Relaxed structures from a DFT study of WCl5 adsorbed on bare α-Al2O3(0001)

They can include metastable forms and reference structures, such as a clean host or a free molecule. Learned potentials proposed many of the starting structures, and made any amorphous part.

A slab (Al56Cl5O84W, net moment 1 μB), relaxed in r2SCAN+rVV10 with the first 35 atoms held:
146
Lattice="12.5758 0 0 -6.2879 10.891 0 0 0 28" pbc="T T F"
Al 0.001 0 5
Al 8.085 1.556 5
Al 3.594 3.112 5
Al -0.897 4.668 5
Al 7.187 6.224 5
Al 2.696 7.78 5
Al -1.796 9.335 5
O 11.002 0.59 5.137
O 1.299 1.069 5.137
O 3.871 1.453 5.137
O 6.511 2.146 5.137
O 9.383 2.625 5.137
O -0.621 3.009 5.137
O 2.019 3.702 5.137
O 4.892 4.181 5.137
O 7.464 4.565 5.137
O -2.472 5.258 5.137
O 0.401 5.737 5.137
O 2.972 6.121 5.137
O 5.612 6.814 5.137
O -4.091 7.293 5.137
O -1.519 7.677 5.137
O 1.121 8.369 5.137
O 3.994 8.848 5.137
O 6.565 9.233 5.137
O -3.37 9.925 5.137
O -0.498 10.404 5.137
O 2.074 10.789 5.137
Al 5.391 1.038 6.002
Al 0.899 2.594 6.002
Al 8.984 4.149 6.002
Al 4.492 5.705 6.002
Al 0.001 7.261 6.002
Al -4.49 8.817 6.002
Al 3.594 10.373 6.002
Al 2.695 0.516 6.273
Al 10.779 2.075 6.284
Al 6.294 3.634 6.285
Al 1.794 5.19 6.285
Al -2.696 6.741 6.282
Al 5.391 8.298 6.283
Al 0.901 9.855 6.285
O 4.28 0.071 7.281
O 6.795 0.566 7.282
O 9.59 0.938 7.283
O -0.218 1.625 7.272
O 2.3 2.128 7.269
O 5.103 2.49 7.284
O 7.869 3.178 7.281
O 10.382 3.676 7.278
O 0.622 4.05 7.298
O 3.371 4.736 7.287
O 5.892 5.235 7.288
O 8.696 5.597 7.281
O -1.107 6.282 7.288
O 1.406 6.783 7.291
O 4.202 7.159 7.292
O 6.97 7.833 7.279
O -3.084 8.324 7.258
O -0.278 8.705 7.275
O 2.478 9.398 7.289
O 4.986 9.896 7.269
O -4.779 10.268 7.261
Al 3.589 3.116 8.118
Al -1.784 9.315 8.149
Al 6.285 10.887 8.143
Al 8.086 1.567 8.181
Al -0.906 4.666 8.18
Al 7.196 6.216 8.196
Al 2.693 7.785 8.192
Al 5.409 1.032 8.601
Al 0.882 2.614 8.612
Al 8.984 4.163 8.588
Al 4.504 5.74 8.595
Al 0.008 7.253 8.597
Al -4.513 8.781 8.583
Al 3.591 10.376 8.588
O 1.139 0.992 9.415
O 4.736 4.1 9.446
O 6.561 9.463 9.43
O -3.166 9.764 9.366
O 8.369 0.115 9.485
O 11.179 0.496 9.456
O 3.822 1.69 9.472
O 6.688 2.052 9.47
O 9.197 2.549 9.49
O -0.632 3.241 9.458
O 7.481 4.777 9.493
O -2.304 5.152 9.499
O 0.23 5.636 9.501
O 2.99 6.318 9.508
O 5.799 6.726 9.502
O 8.302 7.182 9.464
O -1.495 7.878 9.488
O 1.294 8.254 9.498
O 3.813 8.762 9.495
O -0.68 10.297 9.454
O 2.203 3.554 9.554
Al 2.703 0.383 10.207
Al 10.785 2.086 10.451
Al 6.319 3.645 10.484
Al 1.782 5.167 10.531
Al -2.71 6.784 10.503
Al 5.434 8.335 10.503
Al 0.887 9.876 10.487
Al 3.688 3.202 10.637
Al 0.02 0.043 10.71
Al -1.8 9.355 10.746
Al 8.064 1.559 10.771
Al -0.892 4.681 10.755
Al 7.2 6.296 10.801
Al 2.708 7.786 10.774
O -4.71 10.548 11.444
O 4.041 0.065 11.48
O 6.919 0.471 11.618
O 9.604 1.154 11.617
O -0.379 1.555 11.558
O 5.065 2.673 11.601
O 7.683 3.093 11.637
O 3.207 4.598 11.64
O 6.062 5.141 11.626
O 8.712 5.823 11.645
O -1.293 6.212 11.63
O 1.579 6.674 11.649
O 6.864 7.854 11.644
O -2.955 8.295 11.604
O -0.292 8.95 11.64
O 2.299 9.32 11.63
O 5.195 9.828 11.616
O -1.993 3.565 11.658
O 0.614 4.22 11.659
Al 8.994 4.161 11.743
O 4.234 7.375 11.651
Al 4.486 5.713 11.837
Al 0.002 7.287 11.769
Al 3.606 10.387 11.763
Al 5.356 1.032 12.02
Al -4.461 8.972 12.113
Al 0.516 2.7 12.422
O 2.213 1.989 12.741
Cl -4.305 9.961 14.246
Cl 4.929 0.832 14.312
W 2.659 1.581 14.425
Cl 0.245 2.467 14.627
Cl 3.46 3.665 14.916
Cl 2.327 1.121 16.641

A slab (Al56Cl5O84W, net moment 1 μB), relaxed in r2SCAN+rVV10 with the first 35 atoms held:
146
Lattice="12.5758 0 0 -6.2879 10.891 0 0 0 28" pbc="T T F"
Al 0.001 0 5
Al 8.085 1.556 5
Al 3.594 3.112 5
Al -0.897 4.668 5
Al 7.187 6.224 5
Al 2.696 7.78 5
Al -1.796 9.335 5
O 11.002 0.59 5.137
O 1.299 1.069 5.137
O 3.871 1.453 5.137
O 6.511 2.146 5.137
O 9.383 2.625 5.137
O -0.621 3.009 5.137
O 2.019 3.702 5.137
O 4.892 4.181 5.137
O 7.464 4.565 5.137
O -2.472 5.258 5.137
O 0.401 5.737 5.137
O 2.972 6.121 5.137
O 5.612 6.814 5.137
O -4.091 7.293 5.137
O -1.519 7.677 5.137
O 1.121 8.369 5.137
O 3.994 8.848 5.137
O 6.565 9.233 5.137
O -3.37 9.925 5.137
O -0.498 10.404 5.137
O 2.074 10.789 5.137
Al 5.391 1.038 6.002
Al 0.899 2.594 6.002
Al 8.984 4.149 6.002
Al 4.492 5.705 6.002
Al 0.001 7.261 6.002
Al -4.49 8.817 6.002
Al 3.594 10.373 6.002
Al 2.696 0.519 6.288
Al 10.777 2.07 6.28
Al 6.292 3.63 6.285
Al 1.799 5.188 6.276
Al -2.7 6.744 6.283
Al 5.393 8.298 6.281
Al 0.897 9.856 6.286
O 4.273 0.066 7.292
O 6.788 0.564 7.293
O 9.591 0.927 7.278
O -0.216 1.622 7.286
O 2.302 2.12 7.289
O 5.103 2.49 7.291
O 7.864 3.17 7.285
O 10.384 3.658 7.267
O 0.615 4.043 7.265
O 3.379 4.731 7.28
O 5.893 5.229 7.279
O 8.688 5.599 7.273
O -1.102 6.29 7.274
O 1.4 6.782 7.289
O 4.211 7.163 7.269
O 6.973 7.84 7.282
O -3.091 8.341 7.281
O -0.289 8.717 7.284
O 2.48 9.403 7.275
O 4.996 9.893 7.279
O -4.779 10.264 7.276
Al -0.901 4.657 8.099
Al 8.089 1.55 8.192
Al 3.6 3.118 8.177
Al 7.192 6.224 8.187
Al 2.704 7.799 8.16
Al -1.802 9.335 8.183
Al -6.286 10.886 8.165
Al 5.387 1.044 8.598
Al 0.898 2.572 8.611
Al 8.952 4.137 8.607
Al 4.531 5.705 8.569
Al -0.006 7.277 8.602
Al -4.495 8.811 8.585
Al 3.587 10.377 8.588
O -2.307 5.177 9.383
O 3.015 6.363 9.416
O 8.368 0.098 9.495
O 11.174 0.477 9.465
O 1.112 0.943 9.456
O 3.856 1.671 9.495
O 6.672 2.043 9.515
O 9.194 2.507 9.454
O -0.582 3.239 9.495
O 2.165 3.611 9.475
O 4.683 4.097 9.494
O 7.444 4.777 9.471
O 0.231 5.578 9.473
O 5.787 6.702 9.479
O 8.298 7.197 9.486
O -1.524 7.886 9.465
O 1.304 8.26 9.464
O 3.802 8.761 9.484
O 6.573 9.427 9.485
O -3.212 9.808 9.495
O -0.692 10.314 9.492
Al 1.884 5.268 10.256
Al 2.669 0.522 10.475
Al 10.785 2.067 10.469
Al 6.298 3.639 10.52
Al -2.713 6.741 10.474
Al 5.379 8.274 10.481
Al 0.886 9.853 10.492
Al -1.043 4.684 10.592
Al 6.271 10.879 10.729
Al 8.094 1.597 10.791
Al 3.535 3.103 10.772
Al 7.195 6.189 10.783
Al 2.656 7.785 10.759
Al -1.794 9.323 10.77
O -2.023 3.56 11.502
O -1.264 6.145 11.55
O 1.502 6.594 11.527
O 6.958 0.461 11.636
O 9.611 1.136 11.633
O -0.403 1.51 11.586
O 2.393 2.027 11.633
O 5.075 2.71 11.644
O 3.082 4.648 11.578
O 6.023 5.118 11.645
O 8.727 5.756 11.605
O 4.173 7.332 11.613
O 6.783 7.731 11.628
O -2.92 8.215 11.636
O -0.277 8.877 11.619
O 2.276 9.287 11.65
O 5.153 9.767 11.613
O -2.211 10.866 11.624
O 7.744 3.133 11.665
O -4.793 10.484 11.652
Al 5.379 1.048 11.766
Al 4.432 5.672 11.798
Al -4.501 8.813 11.753
Al 3.579 10.363 11.763
Al -0.021 7.233 12.015
Al 9.069 4.153 12.147
Al 0.89 2.219 12.41
O 0.385 3.995 12.716
Cl 10.114 4.249 14.277
Cl -0.215 6.862 14.319
W 0.124 4.497 14.419
Cl 0.649 1.986 14.619
Cl 2.33 4.932 14.845
Cl -0.336 4.259 16.644

A slab (Al56Cl5O84W, net moment 1 μB), relaxed in r2SCAN+rVV10 with the first 35 atoms held:
146
Lattice="12.5758 0 0 -6.2879 10.891 0 0 0 28" pbc="T T F"
Al 0.001 0 5
Al 8.085 1.556 5
Al 3.594 3.112 5
Al -0.897 4.668 5
Al 7.187 6.224 5
Al 2.696 7.78 5
Al -1.796 9.335 5
O 11.002 0.59 5.137
O 1.299 1.069 5.137
O 3.871 1.453 5.137
O 6.511 2.146 5.137
O 9.383 2.625 5.137
O -0.621 3.009 5.137
O 2.019 3.702 5.137
O 4.892 4.181 5.137
O 7.464 4.565 5.137
O -2.472 5.258 5.137
O 0.401 5.737 5.137
O 2.972 6.121 5.137
O 5.612 6.814 5.137
O -4.091 7.293 5.137
O -1.519 7.677 5.137
O 1.121 8.369 5.137
O 3.994 8.848 5.137
O 6.565 9.233 5.137
O -3.37 9.925 5.137
O -0.498 10.404 5.137
O 2.074 10.789 5.137
Al 5.391 1.038 6.002
Al 0.899 2.594 6.002
Al 8.984 4.149 6.002
Al 4.492 5.705 6.002
Al 0.001 7.261 6.002
Al -4.49 8.817 6.002
Al 3.594 10.373 6.002
Al 2.695 0.516 6.273
Al 10.779 2.075 6.284
Al 6.294 3.634 6.285
Al 1.795 5.19 6.285
Al -2.696 6.741 6.282
Al 5.391 8.298 6.283
Al 0.901 9.855 6.285
O 4.28 0.071 7.281
O 6.795 0.565 7.283
O 9.59 0.938 7.283
O -0.218 1.625 7.272
O 2.3 2.127 7.27
O 5.103 2.49 7.284
O 7.869 3.178 7.281
O 10.382 3.676 7.279
O 0.622 4.05 7.298
O 3.371 4.736 7.287
O 5.892 5.235 7.288
O 8.696 5.597 7.281
O -1.107 6.282 7.288
O 1.406 6.783 7.291
O 4.202 7.159 7.292
O 6.97 7.833 7.279
O -3.084 8.324 7.258
O -0.278 8.705 7.275
O 2.478 9.398 7.289
O 4.986 9.896 7.269
O -4.779 10.267 7.261
Al 3.589 3.116 8.118
Al -1.784 9.315 8.149
Al 6.284 10.887 8.144
Al 8.086 1.567 8.181
Al -0.906 4.666 8.18
Al 7.196 6.216 8.196
Al 2.693 7.785 8.192
Al 5.409 1.032 8.602
Al 0.882 2.614 8.612
Al 8.984 4.163 8.588
Al 4.504 5.74 8.595
Al 0.007 7.252 8.597
Al -4.513 8.781 8.583
Al 3.591 10.376 8.588
O 1.139 0.992 9.416
O 4.736 4.1 9.447
O 6.561 9.463 9.431
O -3.166 9.764 9.366
O 8.369 0.115 9.486
O 11.179 0.496 9.456
O 3.822 1.69 9.472
O 6.688 2.051 9.47
O 9.197 2.549 9.49
O -0.632 3.241 9.459
O 7.481 4.777 9.493
O -2.304 5.152 9.499
O 0.23 5.636 9.502
O 2.99 6.318 9.508
O 5.799 6.725 9.502
O 8.302 7.182 9.464
O -1.495 7.878 9.488
O 1.294 8.254 9.498
O 3.813 8.762 9.495
O -0.68 10.297 9.454
O 2.203 3.554 9.555
Al 2.703 0.383 10.208
Al 10.785 2.086 10.451
Al 6.319 3.645 10.484
Al 1.782 5.166 10.531
Al -2.71 6.784 10.504
Al 5.434 8.334 10.503
Al 0.887 9.875 10.488
Al 3.688 3.202 10.638
Al 0.02 0.042 10.71
Al -1.8 9.355 10.747
Al 8.064 1.558 10.771
Al -0.892 4.681 10.755
Al 7.2 6.296 10.801
Al 2.708 7.785 10.774
O -4.71 10.549 11.445
O 4.041 0.065 11.481
O 6.919 0.471 11.619
O 9.604 1.153 11.617
O -0.379 1.555 11.558
O 5.064 2.673 11.603
O 7.683 3.092 11.638
O 3.207 4.598 11.641
O 6.062 5.141 11.627
O 8.712 5.823 11.645
O -1.293 6.211 11.631
O 1.579 6.673 11.65
O 6.864 7.854 11.644
O -2.955 8.295 11.604
O -0.292 8.949 11.641
O 2.299 9.32 11.631
O 5.195 9.828 11.617
O -1.994 3.565 11.658
O 0.614 4.219 11.66
Al 8.994 4.161 11.744
O 4.234 7.374 11.651
Al 4.485 5.713 11.837
Al 0.002 7.287 11.769
Al 3.606 10.387 11.763
Al 5.356 1.031 12.021
Al -4.461 8.972 12.113
Al 0.517 2.699 12.422
O 2.214 1.989 12.742
Cl -4.306 9.958 14.245
Cl 4.929 0.829 14.314
W 2.66 1.58 14.427
Cl 0.246 2.468 14.628
Cl 3.463 3.662 14.919
Cl 2.328 1.117 16.641

A slab (Al56Cl5O84W, net moment 1 μB), relaxed in r2SCAN+rVV10 with the first 35 atoms held:
146
Lattice="12.5758 0 0 -6.2879 10.891 0 0 0 28" pbc="T T F"
Al 0.001 0 5
Al 8.085 1.556 5
Al 3.594 3.112 5
Al -0.897 4.668 5
Al 7.187 6.224 5
Al 2.696 7.78 5
Al -1.796 9.335 5
O 11.002 0.59 5.137
O 1.299 1.069 5.137
O 3.871 1.453 5.137
O 6.511 2.146 5.137
O 9.383 2.625 5.137
O -0.621 3.009 5.137
O 2.019 3.702 5.137
O 4.892 4.181 5.137
O 7.464 4.565 5.137
O -2.472 5.258 5.137
O 0.401 5.737 5.137
O 2.972 6.121 5.137
O 5.612 6.814 5.137
O -4.091 7.293 5.137
O -1.519 7.677 5.137
O 1.121 8.369 5.137
O 3.994 8.848 5.137
O 6.565 9.233 5.137
O -3.37 9.925 5.137
O -0.498 10.404 5.137
O 2.074 10.789 5.137
Al 5.391 1.038 6.002
Al 0.899 2.594 6.002
Al 8.984 4.149 6.002
Al 4.492 5.705 6.002
Al 0.001 7.261 6.002
Al -4.49 8.817 6.002
Al 3.594 10.373 6.002
Al 2.695 0.516 6.28
Al 10.78 2.072 6.286
Al 6.296 3.635 6.281
Al 1.797 5.191 6.283
Al -2.695 6.742 6.278
Al 5.388 8.298 6.284
Al 0.901 9.856 6.287
O 4.275 0.07 7.292
O 6.793 0.561 7.283
O 9.594 0.931 7.286
O -0.21 1.618 7.282
O 2.298 2.13 7.288
O 5.107 2.486 7.281
O 7.874 3.175 7.274
O 10.382 3.677 7.266
O 0.63 4.046 7.294
O 3.363 4.734 7.279
O 5.888 5.233 7.27
O 8.696 5.604 7.273
O -1.112 6.286 7.275
O 1.402 6.786 7.285
O 4.192 7.157 7.292
O 6.974 7.842 7.273
O -3.086 8.334 7.266
O -0.281 8.71 7.275
O 2.48 9.397 7.29
O 4.994 9.888 7.282
O -4.779 10.27 7.277
Al 3.603 3.122 8.109
Al -0.9 4.665 8.145
Al 8.089 1.562 8.181
Al 7.183 6.217 8.169
Al 2.681 7.78 8.194
Al -1.783 9.319 8.163
Al 6.285 10.885 8.172
Al 5.41 1.034 8.614
Al 0.89 2.611 8.635
Al 8.984 4.157 8.582
Al 4.493 5.749 8.611
Al 0.005 7.267 8.595
Al -4.507 8.788 8.565
Al 3.588 10.362 8.595
O -0.645 3.24 9.428
O 4.715 4.11 9.419
O 7.478 4.78 9.45
O 5.813 6.735 9.448
O -3.185 9.774 9.414
O 8.367 0.107 9.493
O 11.189 0.475 9.457
O 1.146 0.988 9.468
O 3.812 1.699 9.469
O 6.705 2.052 9.454
O 9.206 2.543 9.477
O -2.306 5.157 9.473
O 0.216 5.64 9.46
O 2.968 6.285 9.519
O 8.309 7.198 9.472
O -1.503 7.892 9.476
O 1.298 8.254 9.495
O 3.814 8.738 9.492
O 6.6 9.455 9.489
O -0.682 10.296 9.466
O 2.204 3.58 9.609
Al 2.718 0.409 10.26
Al 10.781 2.063 10.408
Al 6.329 3.648 10.452
Al 1.721 5.164 10.529
Al -2.702 6.775 10.476
Al 5.398 8.292 10.493
Al 0.897 9.87 10.511
Al 3.709 3.237 10.622
Al -0.911 4.714 10.682
Al 7.186 6.235 10.747
Al 0.02 0.07 10.778
Al 8.051 1.552 10.781
Al 2.721 7.75 10.781
Al -1.769 9.377 10.766
O 4.061 0.087 11.514
O 5.105 2.683 11.501
O 6.041 5.123 11.532
O 6.891 0.479 11.638
O 9.599 1.147 11.606
O -0.409 1.579 11.567
O 7.709 3.104 11.626
O 0.54 4.251 11.621
O 8.714 5.8 11.613
O -1.306 6.223 11.601
O 1.572 6.653 11.626
O 4.234 7.298 11.634
O 6.812 7.771 11.629
O -2.928 8.285 11.608
O 2.314 9.301 11.636
O 5.19 9.804 11.622
O -4.708 10.572 11.584
O -1.95 3.567 11.655
O -0.279 8.928 11.657
Al 9.022 4.151 11.842
Al 0.003 7.265 11.837
Al -4.499 8.888 11.779
Al 3.608 10.384 11.807
O 3.248 4.491 11.905
Al 5.343 1.092 12.114
Al 4.573 5.706 12.184
Al -0.075 2.924 12.583
O 1.756 2.571 13.22
W 2.901 3.614 13.995
Cl 4.689 1.717 14.193
Cl 4.831 5.241 14.354
Cl 1.578 5.421 14.418
Cl -0.971 2.985 14.522
Cl 2.797 3.109 16.202
